Relaxed structures: AgAu on amorphous SiO2

The learned potential PET-MAD made the oxide and the electrode by melting and quenching. DFT then relaxed the atoms toward forces of 0.1 eV/Å.

A periodic stack of oxide and electrode (Ag36Au35O68Si34), relaxed in r2SCAN:
173
Lattice="10.5 0 0 0 10.5 0 0 0 25.2482" pbc="T T T"
Si 6.458 0.344 0.005
Si 6.325 5.63 0.355
Si 3.534 6.662 0.382
O 8.657 3.392 0.481
O 2.667 5.313 0.673
O 5.128 0.094 0.896
Si 3.768 1.01 0.931
O 5.041 6.423 0.865
O 7.718 0.256 0.998
O 0.334 6.322 1.014
Si 0.053 7.914 0.97
O 8.934 8.085 1.02
O 2.501 0.047 1.179
O 2.994 7.908 1.211
O 0.596 3.642 1.255
Si 1.281 5.112 1.498
O 7.473 5.838 1.479
Si 9.613 3.174 1.775
Si 2.396 9.165 2.004
O 3.827 2.157 2.079
Si 8.12 7.185 2.099
O 0.816 8.777 2.131
O 9.5 1.623 2.322
Si 8.024 0.895 2.454
O 7.043 2.164 2.644
O 6.921 8.024 2.783
O 9.108 4.197 2.918
O 1.479 5.191 3.088
O 9.287 6.941 3.187
O 5.329 4.031 3.333
O 3.318 9.443 3.296
Si 4.135 2.866 3.524
O 7.702 10.349 3.669
Si 6.448 2.951 3.919
Si 7.04 8.902 4.143
O 2.771 3.275 4.273
O 5.199 1.99 4.482
Si 9.139 4.198 4.543
Si 1.563 4.363 4.483
O 3.34 7.047 4.453
Si 3.85 8.605 4.585
O 0.138 3.584 4.835
Si 9.425 7.151 4.791
O 5.495 8.917 4.75
O 7.704 3.396 4.885
O 8.175 8.201 5.125
O 0.442 7.593 5.178
O 9.04 5.632 5.295
O 1.804 5.464 5.611
Si 2.048 7.165 5.609
O 2.78 8.851 5.807
Ag 7.095 1.19 7.247
Ag 6.02 3.811 7.348
Ag 5.148 6.499 7.437
Ag 5.451 9.377 7.736
Au 4.339 1.554 7.792
Au 3.272 4.179 7.933
Au 2.409 6.923 8.026
Ag 1.562 1.835 8.223
Au 2.63 9.776 8.284
Au 0.499 4.425 8.433
Au 10.149 7.115 8.524
Ag 10.312 9.945 8.698
Ag 9.33 2.136 8.823
Au 8.253 4.801 8.827
Ag 7.387 7.486 8.907
Au 7.61 10.219 9.499
Ag 6.628 2.423 9.729
Au 5.541 5.061 9.835
Au 4.497 7.721 9.912
Ag 4.699 0.036 10.202
Ag 3.7 2.724 10.37
Au 2.644 5.4 10.499
Ag 1.554 8.073 10.493
Ag 1.83 0.349 10.798
Au 0.897 2.998 10.995
Ag 10.325 5.629 11.022
Au 9.259 8.297 11.123
Ag 9.508 0.61 11.443
Au 8.669 3.304 11.617
Ag 7.545 5.902 11.669
Ag 6.486 8.54 11.725
Au 6.728 0.809 12.114
Au 5.814 3.506 12.224
Ag 3.629 8.808 12.326
Ag 4.735 6.187 12.35
Ag 3.89 1.111 12.734
Ag 2.937 3.802 12.889
Ag 1.828 6.436 12.987
Ag 0.764 9.061 13.039
Au 1.076 1.333 13.374
Ag 0.152 4.042 13.623
Ag 9.516 6.691 13.608
Ag 8.482 9.328 13.724
Au 8.79 1.623 14.032
Au 7.879 4.401 14.19
Ag 6.742 6.949 14.311
Au 5.682 9.551 14.297
Au 5.9 1.869 14.611
Au 4.988 4.553 14.746
Au 2.862 9.863 14.8
Au 3.889 7.226 14.875
Ag 3.074 2.183 15.274
Au 2.178 4.886 15.441
Au 0.936 7.432 15.562
Au 0.096 10.126 15.696
Au 0.235 2.333 16.183
Ag 9.915 4.997 16.397
Au 7.891 10.359 16.383
Ag 8.822 7.682 16.516
Au 7.949 2.666 16.589
Au 5.182 0.13 16.904
Au 7.112 5.317 16.867
Au 6.09 7.942 16.93
Ag 5.198 2.931 17.189
Au 2.467 0.524 17.421
Ag 4.358 5.623 17.38
Au 3.397 8.301 17.453
Ag 2.392 3.357 17.735
Ag 1.619 6.107 17.979
Ag 0.698 8.814 18.055
O 7.285 0.163 19.499
O 9.116 2.089 19.796
Ag 2.767 9.644 19.751
O 6.437 7.805 19.949
O 1.499 2.428 19.993
O 6.645 2.82 20.22
O 4.093 3.117 20.248
Si 7.66 1.557 20.336
Si 6.808 9.335 20.364
O 1.14 6.167 20.506
Si 10.46 2.437 20.614
O 5.578 5.289 20.65
Si 5.467 3.684 20.928
Si 2.77 2.654 21.038
Si 6.248 6.683 21.169
O 10.298 3.942 21.266
O 5.739 10.03 21.439
Si 1.038 4.923 21.645
O 7.948 9.162 21.562
O 0.086 1.243 21.674
Si 1.367 7.266 21.748
O 2.872 7.839 21.654
O 7.673 6.224 21.813
O 7.664 1.182 21.95
O 2.297 3.943 21.914
O 3.118 1.372 21.967
O 0.421 8.521 22.095
O 5.333 7.472 22.269
O 5.303 3.409 22.538
Si 7.068 10.236 22.454
O 1.097 6.048 22.838
Si 3.948 8.071 22.865
Si 0.021 1.042 23.258
O 7.688 3.451 23.301
Si 8.234 6.307 23.34
O 3.752 9.641 23.323
Si 3.017 0.604 23.405
O 8.905 7.727 23.549
Si 10.099 8.76 23.494
O 9.529 10.294 23.576
O 1.446 0.481 23.734
O 9.332 5.175 23.805
O 10.141 2.491 23.861
Si 6.205 3.2 23.873
O 6.741 9.859 23.982
O 3.536 7.092 24.073
Si 9.024 3.624 24.175
O 6.92 6.28 24.258
O 6.238 1.732 24.488
O 3.592 1.52 24.627
O 0.547 8.486 24.775
O 5.849 4.151 25.136

A periodic stack of oxide and electrode (Ag36Au35O68Si34), relaxed in r2SCAN:
173
Lattice="10.5 0 0 0 10.5 0 0 0 27.099" pbc="T T T"
O 6.706 7.244 0.047
O 5.064 5.132 0.36
Si 3.338 8.275 0.462
Si 4.941 3.58 0.798
O 9.141 3.716 0.811
O 6.461 3.027 0.897
Si 0.024 4.584 0.938
Si 5.689 6.469 1.027
O 1.344 3.692 1.24
O 7.008 9.67 1.197
O 4.475 7.495 1.303
O 2.604 9.289 1.468
Si 7.92 2.989 1.619
O 8.313 1.437 1.794
O 2.236 1.359 1.909
O 3.951 3.459 2.086
Si 2.399 2.936 2.203
O 10.28 5.623 2.153
Si 7.779 0.013 2.342
O 6.547 6.037 2.328
Si 2.359 10.402 2.595
O 9.027 9.614 2.8
O 7.672 3.72 3.05
O 1.041 9.989 3.41
O 6.779 0.296 3.579
Si 7.182 5.183 3.551
O 3.563 0.013 3.677
O 2.023 3.254 3.736
Si 10.077 6.096 3.685
O 10.455 7.647 3.789
Si 10.2 9.219 3.828
O 8.519 5.901 4.127
O 4.58 7.33 4.193
O 5.962 5.036 4.63
O 0.644 5.325 4.624
O 10.316 1.67 4.839
Si 1.859 4.322 4.933
Si 4.665 5.913 5.044
O 3.289 5.079 5.137
Si 6.533 0.167 5.173
Si 3.652 0.22 5.282
O 9.751 9.637 5.335
O 6.287 9.076 5.501
O 5.122 0.917 5.555
Si 4.91 8.217 5.562
Si 9.451 0.655 5.845
O 2.384 1.025 5.844
O 7.836 0.796 5.932
Si 0.993 1.849 6.018
O 3.716 9.233 5.954
O 1.446 3.393 6.208
O 4.946 6.805 6.434
O 10.459 1.097 7.095
Ag 4.732 2.595 8
Ag 10.087 7.71 8.064
Au 7.178 3.86 8.17
Au 9.713 4.945 8.158
Ag 1.825 5.866 8.273
Au 7.457 6.653 8.322
Ag 4.777 5.456 8.398
Au 6.897 9.219 9.366
Au 7.442 1.42 9.621
Ag 10.294 2.307 9.766
Ag 2.613 3.047 9.938
Ag 3.99 8.657 9.872
Ag 9.617 10.018 9.894
Au 1.915 0.286 9.998
Au 4.695 0.821 10.089
Au 1.258 8.01 10.262
Au 5.391 3.726 10.483
Au 8.336 4.292 10.611
Ag 0.555 5.058 10.615
Ag 3.257 5.882 10.648
Au 5.964 6.788 10.633
Ag 8.897 7.342 10.588
Ag 8.977 1.357 12.281
Au 6.215 0.657 12.542
Au 1.236 2.123 12.483
Ag 0.609 9.847 12.559
Au 3.43 10.488 12.647
Ag 4.034 2.794 12.696
Au 6.897 3.375 12.836
Ag 2.767 7.739 12.811
Au 5.535 8.424 12.806
Au 8.334 9.106 12.754
Ag 7.647 6.213 12.901
Ag 10.49 7.015 12.887
Au 9.739 4.148 12.976
Au 2.041 4.916 13.002
Ag 4.876 5.584 12.981
Ag 7.753 0.351 15.015
Ag 0.032 1.059 14.996
Au 2.786 1.787 15.03
Ag 2.176 9.48 15.148
Au 4.975 10.123 15.114
Au 5.643 2.427 15.193
Au 8.423 3.126 15.245
Ag 7.099 7.965 15.246
Au 9.885 8.739 15.153
Ag 1.499 6.633 15.334
Au 0.774 3.82 15.353
Au 3.611 4.538 15.369
Au 6.378 5.224 15.449
Ag 9.182 5.914 15.355
Au 4.296 7.353 15.361
Ag 6.547 9.707 17.443
Ag 1.564 0.679 17.526
Au 4.268 1.439 17.473
Ag 7.241 1.992 17.594
Ag 0.957 8.326 17.551
Au 9.355 10.391 17.561
Au 9.987 2.713 17.714
Ag 3.695 9.123 17.708
Ag 0.248 5.479 17.795
Ag 3.036 6.288 17.849
Ag 8.629 7.598 17.772
Ag 2.272 3.484 17.876
Au 5.022 4.158 17.95
Au 5.875 6.831 17.887
Au 7.98 4.815 17.994
Ag 7.701 0.199 19.76
Au 5.521 8.726 19.815
Ag 6.645 3.226 19.943
Ag 5.066 0.892 19.99
O 10.315 7.646 20.052
O 0.722 2.204 20.662
O 0.256 4.999 20.869
O 1.467 9.976 20.945
Si 0.406 8.733 21.172
Si 10.22 6.475 21.256
Si 0.159 3.5 21.5
Si 1.403 1.012 21.57
O 9.562 9.429 21.776
O 9.125 3.194 21.855
O 8.743 6.33 21.92
O 2.775 1.744 22.108
O 0.713 7.446 22.193
O 6.592 3.028 22.459
O 3.568 7.044 22.46
O 6.38 7.47 22.584
O 8.248 0.835 22.791
Si 8.092 2.42 22.798
O 0.435 0.836 22.88
O 1.027 3.548 22.879
O 3.453 4.411 22.872
Si 9.582 10.46 23.017
Si 2.558 3.063 23.091
Si 7.687 6.654 23.107
Si 4.908 7.589 23.261
Si 3.34 5.861 23.615
O 7.073 5.328 23.782
O 4.716 9.081 23.83
Si 6.668 3.805 23.944
O 8.04 2.981 24.346
O 8.436 7.453 24.281
O 4.672 6.419 24.432
O 9.612 9.781 24.454
O 2.888 2.558 24.584
O 2.092 5.834 24.648
O 5.382 3.465 24.812
O 4.828 0.851 25.068
Si 9.44 8.348 25.165
Si 4.312 2.345 25.306
O 0.365 7.649 25.318
Si 4.981 9.765 25.268
O 6.495 9.461 25.738
Si 1.3 6.488 25.915
O 3.955 9.17 26.361
O 8.816 8.636 26.627
O 0.367 5.389 26.668
O 4.125 2.655 26.861
O 2.319 7.169 26.968
Si 7.248 8.758 26.983

A periodic stack of oxide and electrode (Ag36Au35O68Si34), relaxed in r2SCAN:
173
Lattice="10.5 0 0 0 10.5 0 0 0 27.9675" pbc="T T T"
O 7.448 8.01 0.503
Si 8.814 7.146 0.754
Si 5.977 8.459 0.985
O 2.289 10.261 1.06
Si 4.957 0.856 1.469
O 9.752 8.217 1.477
O 5.811 9.988 1.612
O 8.978 5.79 1.672
O 5.567 2.312 1.979
O 5.705 7.287 2.04
O 1.139 5.599 2.236
O 3.293 3.911 2.308
O 0.141 10.444 2.254
Si 1.745 0.238 2.534
O 3.668 1.136 2.563
Si 10.099 5.222 2.715
Si 9.7 9.25 2.685
Si 4.213 2.702 2.869
O 10.058 3.609 2.904
Si 2.523 5.195 2.994
O 1.359 1.702 3.231
O 3.609 6.377 3.183
O 8.234 9.827 3.161
Si 5.12 6.891 3.448
O 2.28 9.615 3.612
Si 10.499 2.367 3.861
O 10.29 8.51 3.993
O 9.122 1.554 4.175
O 6.062 5.799 4.218
O 9.741 5.842 4.169
O 4.466 2.986 4.42
O 5.237 8.234 4.356
Si 8.163 0.279 4.496
O 2.053 4.843 4.484
O 6.607 0.664 4.87
Si 2.581 9.591 5.202
O 3.723 0.274 5.322
O 0.563 2.824 5.328
Si 10.18 8.924 5.546
O 8.909 9.947 5.711
Si 5.27 0.5 5.839
Si 1.466 4.087 5.766
Si 6.41 5.657 5.811
Si 9.602 5.979 5.765
O 1.106 9.647 5.939
Si 4.441 3.256 6.024
Si 4.947 8.248 5.957
O 3.31 8.311 5.954
O 8.02 5.581 6.107
O 5.55 4.391 6.336
O 9.855 7.508 6.283
O 0.333 5.094 6.435
O 2.893 3.617 6.499
O 5.708 6.95 6.567
O 5.567 9.597 6.628
O 5.064 1.885 6.674
Ag 1.154 2.468 8.913
Ag 9.755 0.242 9.001
Au 8.856 3.01 9.205
Au 10.452 7.971 9.197
Ag 3.946 1.532 9.319
Au 0.503 5.186 9.29
Ag 5.437 6.484 9.297
Ag 6.849 0.955 9.404
Au 6.085 3.684 9.387
Ag 3.337 4.387 9.373
Ag 8.15 5.754 9.447
Ag 7.7 8.7 9.409
Ag 2.004 9.978 9.387
Ag 2.664 7.202 9.466
Ag 4.878 9.213 9.607
Ag 1.326 1.42 11.392
Ag 8.883 1.193 11.457
Au 10.108 3.734 11.633
Ag 9.756 6.623 11.571
Ag 6.875 7.304 11.646
Au 0.002 9.378 11.592
Ag 1.982 5.393 11.665
Au 3.756 2.742 11.801
Ag 5.082 5.12 11.758
Au 3.659 10.348 11.777
Au 6.607 2.672 11.949
Ag 6.566 10.165 11.89
Au 3.83 7.62 12.05
Au 7.698 4.769 13.558
Ag 1.213 7.742 13.563
Ag 1.635 3 13.71
Au 1.306 0.046 13.803
Au 8.919 10.118 13.795
Au 8.561 7.374 13.947
Ag 9.294 2.438 13.979
Ag 0.014 5.16 13.972
Au 3.779 1.25 14.137
Au 3.117 5.73 14.099
Ag 5.081 9.339 14.07
Ag 5.135 3.684 14.202
Au 5.786 6.714 14.18
Au 6.71 1.228 14.357
Au 0.192 9.419 16.059
Ag 1.099 1.715 16.198
Au 10.168 6.712 16.224
Au 3.084 10.058 16.179
Ag 1.814 4.469 16.256
Ag 2.428 7.343 16.295
Ag 7.854 8.957 16.261
Ag 8.747 1.114 16.383
Ag 6.767 3.189 16.419
Ag 9.553 3.9 16.354
Ag 7.394 6.045 16.43
Au 4.58 5.237 16.48
Au 5.203 8.117 16.527
Ag 3.985 2.389 16.561
Au 9.937 8.241 18.599
Au 7.641 0.069 18.694
Au 10.467 0.636 18.665
Au 9.073 5.498 18.742
Au 1.407 6.05 18.688
Ag 6.992 7.715 18.748
Au 2.159 9.018 18.662
Au 4.834 9.861 18.679
Au 2.724 1.283 18.846
Au 8.343 2.787 18.819
Au 0.649 3.343 18.81
Au 5.562 2.064 18.889
Au 3.424 4.04 18.858
Ag 6.253 4.828 18.857
Ag 4.12 6.893 18.864
O 7.171 9.246 20.612
Si 10.176 8.34 20.92
O 10.197 9.957 21.237
O 6.461 6.851 21.445
O 1.139 7.82 21.444
O 8.985 7.688 21.83
Si 7.412 8.2 21.751
O 2.16 5.441 21.929
O 3.826 7.385 21.892
O 4.716 4.879 22.038
O 0.439 1.686 22.315
Si 5.138 6.446 22.264
Si 2.255 7.033 22.259
Si 10.409 0.194 22.633
O 2.737 2.995 22.557
Si 3.266 4.508 22.68
Si 1.326 2.629 23.276
O 6.994 8.666 23.267
O 9.14 0.104 23.694
O 0.496 3.965 23.703
O 0.873 9.848 23.689
O 5.465 6.639 23.841
O 2.034 7.189 23.866
O 3.337 4.954 24.255
Si 6.302 7.87 24.478
O 1.652 1.851 24.652
Si 10.136 9.843 24.788
O 9.405 5.577 25.02
Si 2.561 6.169 25.02
Si 0.141 4.532 25.191
O 9.765 8.355 25.265
O 5.245 8.801 25.283
O 7.412 7.261 25.487
Si 8.984 6.995 25.712
O 1.346 5.438 25.804
O 10.383 0.4 26.009
Si 0.79 1.765 26.018
O 10.461 3.181 26.129
O 3.409 7.038 26.082
Si 4.115 8.462 26.391
O 3.019 9.663 26.532
O 1.878 1.56 27.193
O 9.325 6.745 27.266
Si 2.845 0.344 27.633
O 4.874 8.336 27.807
O 4.338 0.944 27.952
